Relaxed structures: Fm-3m HoAs(100) on Fm-3m Pt(100)

4 cells of HoAs(100) on 9 of Pt(100), with [01-1] along [011]; the film is strained by +2.4% and +2.4% in the plane and −0.5% along its normal. The learned potential PET-MAD placed the film on the substrate, for up to three pairs of terminations. DFT then relaxed up to 6 Å on each side of the interface, with the rest of the substrate held and the rest of the film rigid, and the same atoms of each slab alone.

The interface (16 As, 16 Ho and 54 Pt atoms), relaxed in r2SCAN+rVV10:
86
Lattice="8.3482 0 0 0 8.3482 0 0 0 34.56" pbc="T T F"
Pt 1.392 1.393 6.866
Pt 4.175 1.393 6.866
Pt 6.957 1.393 6.866
Pt 1.392 4.176 6.866
Pt 4.175 4.176 6.866
Pt 6.957 4.176 6.866
Pt 1.392 6.959 6.866
Pt 4.175 6.959 6.866
Pt 6.957 6.959 6.866
Pt 0 0 8.778
Pt 2.783 0 8.778
Pt 5.565 0 8.778
Pt 0 2.783 8.778
Pt 2.783 2.783 8.778
Pt 5.565 2.783 8.778
Pt 0 5.565 8.778
Pt 2.783 5.565 8.778
Pt 5.565 5.565 8.778
Pt 1.39 1.391 10.739
Pt 4.173 1.391 10.739
Pt 6.956 1.391 10.739
Pt 1.39 4.174 10.739
Pt 4.173 4.174 10.739
Pt 6.956 4.174 10.739
Pt 1.39 6.957 10.739
Pt 4.173 6.957 10.739
Pt 6.956 6.957 10.739
Pt 0.018 0.019 12.655
Pt 2.782 0.024 12.693
Pt 5.546 0.019 12.655
Pt 0.023 2.783 12.693
Pt 2.782 2.783 12.73
Pt 5.542 2.783 12.693
Pt 0.018 5.547 12.655
Pt 2.782 5.542 12.693
Pt 5.546 5.547 12.655
Pt 6.957 6.957 14.499
Pt 6.957 1.429 14.616
Pt 6.957 4.138 14.616
Pt 1.428 6.957 14.616
Pt 4.137 6.957 14.616
Pt 1.408 1.408 14.729
Pt 4.158 1.408 14.729
Pt 1.408 4.159 14.729
Pt 4.158 4.159 14.729
Pt 0.006 0.006 16.527
Pt 5.561 0.006 16.526
Pt 0.007 5.561 16.527
Pt 5.561 5.561 16.526
Pt 2.784 0.016 16.798
Pt 0.017 2.784 16.798
Pt 2.784 2.783 16.81
Pt 5.551 2.784 16.798
Pt 2.784 5.55 16.799
As 6.958 6.958 18.184
As 6.959 2.785 18.931
As 2.785 6.959 18.931
Ho 0.816 0.816 18.992
Ho 4.755 0.815 18.993
Ho 0.815 4.755 18.993
Ho 4.756 4.755 18.994
As 2.786 2.786 19.219
As 0.676 0.674 21.846
As 4.897 0.674 21.846
Ho 6.961 2.785 21.792
As 0.676 4.896 21.846
As 4.897 4.896 21.846
Ho 2.786 6.96 21.792
Ho 2.787 2.785 21.923
Ho 6.961 6.96 21.886
Ho 0.702 0.699 24.709
Ho 4.876 0.699 24.709
As 2.785 2.785 24.68
As 6.959 2.785 24.68
Ho 0.702 4.873 24.709
Ho 4.876 4.873 24.709
As 2.785 6.959 24.68
As 6.959 6.959 24.68
Ho 2.785 2.788 27.491
Ho 6.959 2.788 27.491
Ho 2.785 6.962 27.491
Ho 6.959 6.962 27.491
As 0.7 0.699 27.627
As 4.874 0.699 27.627
As 0.7 4.873 27.627
As 4.874 4.873 27.627

The strained slab of Fm-3m HoAs(100) alone (16 As and 16 Ho atoms), relaxed in r2SCAN+rVV10:
32
Lattice="8.3482 0 0 0 8.3482 0 0 0 22.4" pbc="T T F"
As 2.793 2.787 6.859
As 6.967 2.786 6.859
As 2.793 6.96 6.859
As 6.967 6.961 6.859
Ho 0.705 0.701 7.02
Ho 4.88 0.699 7.02
Ho 0.705 4.874 7.02
Ho 4.878 4.873 7.02
As 0.706 0.698 9.802
As 4.88 0.698 9.802
Ho 2.793 2.785 9.757
Ho 6.967 2.786 9.757
As 0.705 4.872 9.802
As 4.88 4.872 9.802
Ho 2.792 6.959 9.757
Ho 6.967 6.96 9.757
As 2.792 2.783 12.63
As 6.966 2.783 12.63
As 2.792 6.957 12.63
As 6.966 6.957 12.63
Ho 0.709 0.697 12.659
Ho 4.883 0.697 12.659
Ho 0.709 4.871 12.659
Ho 4.883 4.871 12.659
Ho 2.792 2.786 15.441
Ho 6.966 2.786 15.441
Ho 2.792 6.96 15.441
Ho 6.966 6.96 15.441
As 0.707 0.697 15.578
As 4.881 0.697 15.578
As 0.707 4.872 15.578
As 4.881 4.872 15.578
